Relaxed structures: amorphous Hf64Si10Zr9Te17 oxide

A learned potential made each cell by melting and quenching, and DFT then relaxed it at 0 K.

A cell of the glass, with its volume free (Hf21O66Si3Te6Zr3), relaxed in r2SCAN+rVV10:
99
Lattice="11.0767 0 0 0 11.0767 0 0 0 11.0767" pbc="T T T"
O 3.655 4.645 0.01
Si 2.85 9.475 0.044
O 8.699 1.904 0.572
O 1.99 8.215 0.574
Hf 3.874 2.851 0.834
Hf 11.04 7.615 0.771
O 10.618 9.597 1.044
O 5.959 10.649 0.989
O 9.149 7.118 1.065
O 4.482 6.769 1.181
Hf 8.019 5.59 1.273
O 3.177 10.35 1.322
O 9.455 4.338 1.474
Te 1.213 0.753 1.634
Hf 7.603 0.468 1.805
O 0.58 2.501 2.023
O 2.895 1.529 2.107
O 5.261 2.046 2.21
O 8.109 9.648 2.407
Hf 9.719 2.668 2.529
O 9.546 0.59 2.613
Zr 4.528 0.046 2.668
O 4.187 4.29 2.738
O 6.678 5.156 2.735
O 0.088 7.822 2.849
O 7.711 2.391 2.852
Te 4.358 6.222 2.935
O 2.399 6.415 2.885
Hf 10.066 9.696 3.11
O 0.832 0.016 3.312
O 4.978 9.178 3.324
Hf 6.173 3.36 3.498
O 6.486 0.195 3.576
Hf 6.965 9.375 4.103
O 1.992 8.999 4.155
Te 1.363 7.25 4.308
O 3.414 0.031 4.44
Te 2.879 2.867 4.4
O 9.932 3.209 4.422
O 8.807 8.428 4.425
O 4.75 2.84 5.079
O 2.232 4.419 5.227
Hf 3.944 9.18 5.152
O 10.601 10.024 5.173
O 7.395 3.61 5.371
O 3.149 7.23 5.425
O 5.871 8.217 5.422
O 1.628 1.988 5.605
Hf 1.321 10.916 5.551
Si 8.938 2.999 5.698
O 7.488 10.007 6.04
O 8.655 1.462 6.089
O 4.857 5.301 6.25
Hf 9.356 8.843 6.345
O 2.417 9.596 6.606
Hf 0.772 3.762 6.662
O 4.971 10.121 6.678
Hf 5.809 3.68 6.784
O 9.834 3.736 6.855
O 10.781 7.688 6.95
Si 6.224 8.857 6.992
Zr 3.528 6.335 7.248
O 7.632 7.726 7.256
O 0.57 0.345 7.362
O 1.472 5.524 7.421
Hf 7.72 0.427 7.502
O 6.166 1.719 7.643
O 4.847 8.006 7.694
O 3.167 0.728 7.933
O 9.278 10.047 8.09
O 6.784 4.791 8.177
O 1.336 2.977 8.264
O 4.442 3.531 8.299
Zr 3.554 9.633 8.291
O 6.736 9.781 8.379
Hf 0.372 6.813 8.602
O 2.343 7.656 8.729
Hf 7.805 6.43 8.827
Hf 1.433 1.135 8.94
O 8.601 1.438 9.016
Hf 4.581 1.571 9.026
O 9.667 5.934 8.961
O 4.316 6.076 9.176
O 4.876 10.788 9.577
Hf 5.402 4.547 9.815
O 10.5 8.329 9.876
O 2.095 10.272 9.898
Te 9.925 10.153 9.97
Te 9.397 2.719 10.107
O 6.95 7.637 10.142
O 11.009 1.789 10.279
O 2.963 1.86 10.41
O 4.118 8.646 10.437
Hf 6.255 9.47 10.362
O 7.201 5.072 10.641
O 1.002 6.209 10.597
Hf 3.033 6.648 10.643
O 5.456 2.675 10.652
O 8.197 10.223 10.755

A cell of the glass, with its volume free (Hf21O66Si4Te5Zr3), relaxed in r2SCAN+rVV10:
99
Lattice="10.9252 0 0 0 10.9252 0 0 0 10.9252" pbc="T T T"
O 6.229 0.903 0.018
Hf 2.893 9.757 0.049
Si 4.839 4.806 0.162
O 0.649 6.254 0.183
O 8.932 9.906 0.192
O 7.571 7.903 0.349
Si 9.177 8.292 0.26
O 1.741 4.031 0.352
Te 10.555 4.505 0.427
Hf 6.656 9.979 0.495
O 8.868 5.433 0.571
O 4.819 9.133 0.788
O 5.424 6.208 0.87
O 4.238 3.839 1.301
Si 1.037 1.309 1.364
O 10.117 7.932 1.519
O 2.208 0.16 1.58
O 10.416 0.856 1.666
O 2.572 8.58 1.84
Hf 1.028 7.164 2.041
Hf 2.512 4.151 2.246
O 2.906 6.148 2.249
Hf 4.47 7.561 2.236
O 7.019 10.597 2.35
O 1.265 2.475 2.469
O 0.469 5.312 2.669
O 6.337 7.945 2.962
O 9.234 3.456 3.423
Hf 2.307 10.023 3.45
Te 7.374 3.958 3.671
O 0.911 8.255 3.718
O 4.267 9.252 3.779
Te 9.749 9.595 3.8
O 0.587 0.097 3.872
Hf 10.43 1.815 3.924
O 8.374 5.688 3.958
Hf 6.361 9.801 3.951
O 3.278 0.855 4.109
O 4.78 6.442 4.135
O 3.144 3.81 4.193
O 8.948 0.277 4.45
Hf 10.487 5.047 4.546
O 8.078 8.752 4.547
O 7.288 2.402 4.722
O 0.478 3.332 4.741
Hf 6.823 6.913 4.684
O 1.58 5.88 5.126
O 6.465 4.817 5.32
O 5.54 0.021 5.449
Te 2.806 2.101 5.414
Zr 3.591 5.498 5.389
O 2.198 9.526 5.456
O 10.173 6.804 5.616
O 10.473 9.358 5.56
Hf 1.118 7.793 5.782
O 5.893 8.473 5.821
O 4.507 2.714 5.962
O 10.137 1.675 6.108
Hf 4.055 9.568 6.124
Hf 6.252 1.72 6.278
O 9.605 4.566 6.51
O 3.169 7.42 6.456
O 7.466 6.726 6.654
Zr 9.469 10.626 6.832
O 3.202 0.471 6.988
O 7.673 0.511 7.225
O 4.596 5.353 7.2
Te 10.154 3.035 7.521
O 1.065 3.361 7.49
Hf 6.608 4.987 7.468
Hf 9.366 6.884 7.486
O 8.614 8.771 7.51
O 7.01 3.067 7.705
O 0.313 7.861 7.674
Hf 6.6 8.582 7.844
O 4.567 8.924 7.967
O 5.312 1.177 8.141
Si 3.717 1.122 8.428
O 10.545 10.909 8.391
O 1.959 6.047 8.483
Hf 3.849 6.924 8.453
O 3.232 2.617 8.75
O 8.199 5.587 8.709
O 5.99 6.901 8.874
Hf 7.058 1.199 9.22
Zr 2.028 4.125 9.248
O 6.877 9.975 9.291
O 10.768 4.441 9.464
O 3.4 0.121 9.639
Hf 0.887 7.599 9.567
O 9.709 7.624 9.772
O 8.88 1.603 9.898
O 3.809 5.245 9.905
O 2.893 8.003 9.907
Hf 10.288 0.322 10.345
O 6.202 4.332 10.301
Hf 7.299 6.027 10.483
O 0.87 9.437 10.511
O 0.956 1.554 10.683

A cell of the glass, with its volume free (Hf22O68Si3Te6Zr3), relaxed in r2SCAN+rVV10:
102
Lattice="10.9697 0 0 0 10.9697 0 0 0 10.9697" pbc="T T T"
O 1.142 2.578 0.027
Zr 10.148 3.402 0.324
Hf 6.603 4.742 0.464
Hf 5.991 0.654 0.674
O 10.428 9.808 0.747
O 0.995 7.7 0.785
O 9.896 1.412 0.949
O 5.52 9.659 0.969
O 6.605 2.833 1.15
O 7.76 6.387 1.131
O 0.116 4.965 1.311
Hf 3.667 9.37 1.332
O 8.189 9.014 1.474
Hf 1.964 5.95 1.566
O 3.906 0.522 1.744
O 1.221 0.618 1.832
Te 2.392 2.146 1.918
O 5.438 5.438 1.883
Te 7.002 7.744 2.161
Te 10.605 8.616 2.218
O 3.17 7.525 2.293
O 9.117 3.427 2.375
O 2.918 4.499 2.595
O 6.415 0.774 2.728
O 0.693 2.851 2.81
Zr 10.289 1.243 2.931
Hf 7.233 2.742 3.067
Hf 10.568 4.65 3.299
O 10.026 10.185 3.35
O 0.79 6.25 3.447
O 1.206 8.991 3.425
Hf 4.626 4.773 3.535
O 4.192 9.535 3.493
O 8.266 7.552 3.629
Hf 4.672 0.501 3.705
O 2.934 1.658 3.817
O 5.257 2.789 3.876
O 6.988 4.56 3.99
O 8.528 1.542 4.101
Hf 3.005 8.047 4.25
O 4.192 6.418 4.532
O 0.609 0.96 4.631
O 0.577 4.057 4.972
O 9.449 5.336 4.959
Hf 0.311 10.003 5.119
Si 8.34 8.182 5.161
O 7.527 9.581 5.19
O 3.381 4.013 5.311
Hf 1.771 2.518 5.376
O 5.664 0.789 5.467
O 2.44 9.747 5.547
O 9.943 8.326 5.597
Hf 7.739 0.524 5.672
Hf 7.601 5.055 5.845
O 1.899 7.028 5.817
O 9.661 0.067 6.001
Hf 4.996 2.788 5.995
Hf 0.327 5.812 5.975
O 7.555 7.087 6.093
O 7.205 2.841 6.215
O 5.511 4.82 6.352
O 4.19 7.985 6.383
Hf 3.536 5.769 6.495
O 3.254 1.877 6.64
O 0.509 2.307 7.024
O 1.592 4.792 7.23
O 0.522 9.956 7.192
Te 3.001 9.129 7.319
O 8.577 4.312 7.617
O 10.238 6.512 7.551
O 8.22 1.077 7.678
Zr 10.407 0.755 7.782
O 4.185 10.48 7.845
O 5.495 2.256 7.93
O 8.323 9.049 8.032
Hf 10.371 8.471 8.11
Te 7.411 2.735 8.232
Te 6.694 8.019 8.283
O 3.82 5.96 8.431
Hf 3.703 1.333 8.66
O 7.281 6.28 8.669
Hf 1.091 3.276 8.763
O 1.678 1.048 8.999
O 3.133 3.421 9.051
O 1.106 8.091 9.112
Hf 9.216 5.74 9.186
O 10.281 2.09 9.395
O 10.196 10.353 9.365
O 10.867 4.623 9.608
Si 3.74 4.873 9.63
O 9.513 7.633 9.835
O 5.269 4.564 10.059
O 6.821 8.501 10.08
O 4.668 1.199 10.317
O 8.456 4.368 10.546
Si 1.827 8.416 10.492
Hf 8.564 9.52 10.486
O 7.578 0.256 10.57
O 3.393 8.079 10.689
Hf 0.486 0.526 10.762
O 2.744 5.301 10.82
O 1.987 10.017 10.917

A cell of the glass, with its volume free (Hf21O66Si3Te6Zr3), relaxed in r2SCAN+rVV10:
99
Lattice="10.858 0 0 0 10.858 0 0 0 10.858" pbc="T T T"
Hf 0.573 6.715 0.021
O 5.594 9.793 0.033
Te 7.449 10.118 0.172
Zr 0.534 10.826 0.201
O 7.839 8.275 0.574
O 2.495 10.71 0.707
O 8.367 2.964 0.751
O 9.561 10.227 0.766
O 8.007 5.561 0.927
O 0.431 1.981 1.006
O 2.239 6.684 1.22
O 5.077 1.247 1.308
Hf 4.312 3.119 1.315
O 2.266 3.741 1.326
O 4.233 5.227 1.389
O 0.736 8.786 1.392
O 10.2 6.527 1.712
O 4.584 7.718 1.686
Hf 2.815 8.866 1.724
Te 9.281 4.542 1.822
Te 5.816 6.234 1.937
Hf 9.554 8.479 1.906
O 7.291 10.384 2.009
O 5.973 3.865 2.278
Hf 1.328 2.305 2.745
O 3.947 10.289 2.776
Zr 2.465 5.377 2.915
O 1.311 0.321 3.123
Hf 5.768 0.286 3.081
O 3.404 2.914 3.318
O 8.163 7.582 3.275
O 0.873 4.149 3.406
O 8.203 4.252 3.41
O 6.965 1.794 3.551
Si 6.793 3.385 3.612
O 9.513 9.656 3.678
O 1.13 6.472 3.84
O 2.825 8.414 3.832
O 4.251 6.018 3.861
O 10.623 2.184 4.12
O 6.169 9.299 4.178
Hf 2.814 10.518 4.458
Te 8.026 8.797 4.693
Hf 10.689 0.299 4.88
O 4.546 0.94 4.935
O 5.883 3.712 4.916
Hf 4.458 7.713 4.93
O 1.008 9.562 4.999
Hf 4.049 3.059 5.37
Hf 0.222 3.89 5.379
Hf 1.278 7.667 5.358
O 8.709 0.234 5.48
O 1.785 1.059 5.575
O 2.305 4.113 5.69
O 9.386 4.951 5.784
O 10.054 7.644 5.914
O 3.736 9.503 6.01
O 3.047 6.871 6.147
O 5.826 7.541 6.376
Si 9.908 6.174 6.665
O 10.787 2.555 6.782
O 0.668 5.715 6.763
O 6.685 0.282 6.915
Hf 4.752 0.17 7.078
O 3.665 1.93 7.088
O 10.653 10.805 7.105
O 4.37 4.341 7.212
Te 8.545 0.596 7.322
O 1.213 8.381 7.318
Hf 1.386 1.443 7.565
Hf 2.653 5.396 7.579
Si 5.547 7.843 7.932
O 9.304 6.677 8.069
Hf 10.3 8.69 8.218
O 8.59 9.767 8.199
O 4.88 9.306 8.252
O 1.997 3.326 8.37
O 4.228 6.976 8.468
O 2.913 10.824 8.527
Hf 2.7 8.776 8.555
Hf 4.188 3.059 8.785
O 6.869 7.644 8.775
O 5.216 1.233 8.974
O 7.917 4.663 9.236
O 1.882 6.785 9.266
O 0.604 1.41 9.496
O 0.8 9.473 9.51
O 3.349 4.778 9.68
Hf 8.02 6.614 9.932
Te 7.451 3.029 9.975
O 9.855 7.703 10.105
Hf 4.161 0.211 10.422
Hf 1.347 3.182 10.392
O 5.644 3.512 10.371
O 3.283 2.203 10.483
O 0.159 4.799 10.547
O 3.291 8.628 10.502
Zr 3.843 6.558 10.564
O 5.936 6.381 10.827

A cell of the glass, with its volume free (Hf21O66Si4Te5Zr3), relaxed in r2SCAN+rVV10:
99
Lattice="11.0183 0 0 0 11.0183 0 0 0 11.0183" pbc="T T T"
O 4.95 7.045 0.072
O 7.255 9.469 0.106
Hf 4.096 1.314 0.271
O 7.26 3.035 0.252
Hf 8.366 5.984 0.359
Te 9.078 9.081 0.403
O 0.543 0.104 0.926
O 9.775 4.762 0.933
O 4.65 3.658 1.009
O 1.684 3.891 1.04
O 2.838 8.269 1.123
O 5.266 0.038 1.169
O 6.681 5.391 1.32
O 2.866 1.737 1.711
O 8.307 7.627 1.703
Hf 6.51 3.524 2.054
Hf 0.055 4.113 2.241
O 7.601 1.818 2.496
O 10.528 2.207 2.649
Hf 3.124 3.588 2.649
Zr 1.352 0.752 2.698
O 5.274 7.531 2.707
Zr 6.064 0.43 2.934
Hf 3.558 8.656 2.946
O 7.884 10.328 2.878
O 5.106 2.353 3.115
Hf 6.986 8.344 3.115
O 2.453 10.292 3.159
O 1.749 5.015 3.261
Hf 9.132 0.952 3.446
O 10.316 5.293 3.709
O 5.178 9.783 3.698
O 7.256 4.053 3.903
O 4.472 4.627 3.862
O 10.895 10.819 3.936
O 1.956 2.443 4.02
O 2.934 7.217 4.156
O 7.83 6.94 4.425
O 0.479 8.191 4.51
Hf 8.671 5.201 4.765
Hf 1.158 6.226 4.838
O 6.077 0.884 5.022
Te 4.641 6.224 4.963
O 7.089 9.116 4.981
O 8.768 1.84 5.098
Hf 5.692 2.989 5.087
Si 0.09 9.632 5.065
O 3.519 10.145 5.639
O 9.638 9.72 5.802
O 3.916 2.698 5.896
O 0.777 4.562 5.901
Hf 5.59 10.131 5.9
O 5.815 4.92 6.037
O 9.825 6.57 5.997
Hf 1.736 2.869 6.135
O 3.178 5.758 6.093
Hf 8.334 8.165 6.182
O 0.909 10.155 6.439
O 8.544 4.34 6.597
O 4.972 8.156 6.68
O 11.011 2.096 6.87
Hf 9.083 2.319 6.993
O 6.325 2.672 7.004
O 1.177 6.941 7.113
O 7.278 9.573 7.306
Te 2.773 10.324 7.331
O 2.514 1.165 7.352
O 7.234 6.855 7.39
O 4.87 0.126 7.675
Hf 4.406 2.192 7.845
O 2.696 3.735 7.828
Hf 6.891 4.711 7.797
Te 10.539 6.403 7.846
O 8.716 0.596 7.878
Si 5.786 7.509 7.919
O 9.883 8.241 7.858
Hf 10.197 10.262 7.92
Hf 2.814 5.906 8.183
O 5.058 6.08 8.374
O 8.188 3.118 8.784
O 0.982 5.265 9.05
O 5.867 8.585 9.12
O 5.715 3.575 9.195
O 2.903 7.693 9.229
Hf 7.08 10.283 9.178
O 0.648 10.479 9.215
O 9.064 10.013 9.635
O 6.351 1.129 9.694
O 3.572 2.357 9.696
Si 7.004 2.62 9.768
O 7.249 5.539 9.754
Zr 1.866 3.643 9.959
O 3.377 5.057 10.011
O 0.854 1.927 10.065
O 9.394 7.476 10.446
Si 1.156 0.381 10.463
O 2.767 0.028 10.576
Hf 5.288 5.189 10.631
Te 3.922 8.519 10.594

A cell of the glass, with its volume free (Hf22O68Si3Te6Zr3), relaxed in r2SCAN+rVV10:
102
Lattice="10.8023 0 0 0 10.8023 0 0 0 10.8023" pbc="T T T"
O 5.91 3.185 0.312
O 4.541 5.798 0.312
O 9.797 9.634 0.328
Te 1.492 10.627 0.349
Hf 0.236 7.211 0.68
O 10.651 5.278 1.205
O 6.963 6.28 1.221
O 3.544 2.303 1.301
O 7.335 9.482 1.284
Te 2.435 3.894 1.36
Zr 7.33 2.027 1.475
O 9.136 7.548 1.61
Hf 5.377 9.515 1.595
O 9.034 3.161 1.722
O 3.779 7.953 1.713
O 3.264 10.433 1.782
Zr 9.119 9.834 2.277
O 5.579 0.779 2.365
Hf 4.824 6.278 2.394
O 1.024 7.993 2.422
O 1.28 3.082 2.539
O 10.773 0.153 2.587
O 3.425 4.827 2.698
O 8.042 0.667 2.88
O 6.116 8.054 3.011
Te 3.848 0.861 3.143
Hf 7.816 6.91 3.125
O 6.717 2.944 3.423
Zr 10.208 3.327 3.45
Hf 2.667 8.546 3.469
O 6.191 5.49 3.65
O 8.577 5 3.781
O 8.978 8.515 3.802
O 4.462 9.858 3.791
Si 0.485 0.278 4.113
O 4.066 7.213 4.164
O 1.911 10.319 4.231
Si 7.121 4.3 4.257
Te 0.079 6.504 4.25
O 0.585 1.832 4.494
O 8.943 2.419 4.627
Hf 7.256 1.294 4.743
O 0.43 4.681 4.734
O 1.736 7.179 4.796
O 10.139 10.425 5.1
Hf 5.516 8.485 5.238
O 7.121 10.088 5.178
O 7.346 7.4 5.287
O 5.402 1.538 5.531
Te 2.289 3.28 5.745
O 6.928 4.088 5.831
O 10.099 7.204 5.796
Hf 8.74 8.968 5.86
O 3.383 4.747 5.968
O 3.392 8.774 6.113
Hf 3.153 6.7 6.4
O 5.158 6.722 6.36
Te 9.899 1.306 6.687
O 7.913 1.731 6.787
Si 4.847 1.575 7.043
O 3.383 2.271 6.975
O 1.311 0.622 7.175
O 1.327 5.974 7.223
O 1.217 3.416 7.334
Hf 6.947 6.655 7.34
O 6.158 8.734 7.27
O 8.635 5.315 7.433
O 9.284 10.444 7.444
O 8.631 7.899 7.561
Hf 2.282 9.678 7.56
O 4.493 0.129 7.675
Hf 7.528 3.628 7.753
O 0.884 8.408 7.773
Hf 10.265 6.693 7.91
O 5.69 2.282 8.281
O 6.082 4.883 8.319
O 3.479 6.39 8.525
O 9.939 1.941 8.568
Hf 1.4 1.911 8.811
Hf 1.994 5.035 8.858
O 3.621 8.986 8.946
Hf 5.579 9.696 8.932
O 10.775 5.016 9.201
O 3.004 3.282 9.394
O 6.988 6.866 9.409
O 0.533 0.015 9.486
O 7.611 9.643 9.453
Hf 9.232 0.041 9.551
O 8.092 4.053 9.816
O 2.781 0.723 9.923
O 9.774 7.343 9.868
Hf 4.541 2.027 10.156
Hf 6.35 5.154 10.344
Hf 3.493 7.499 10.309
O 1.845 6.289 10.532
O 5.403 0.291 10.558
O 0.645 2.649 10.569
O 5.406 8.467 10.64
O 8.345 1.313 10.748
Hf 9.924 3.903 10.713
Hf 7.983 8.038 10.688
O 1.778 8.788 10.788
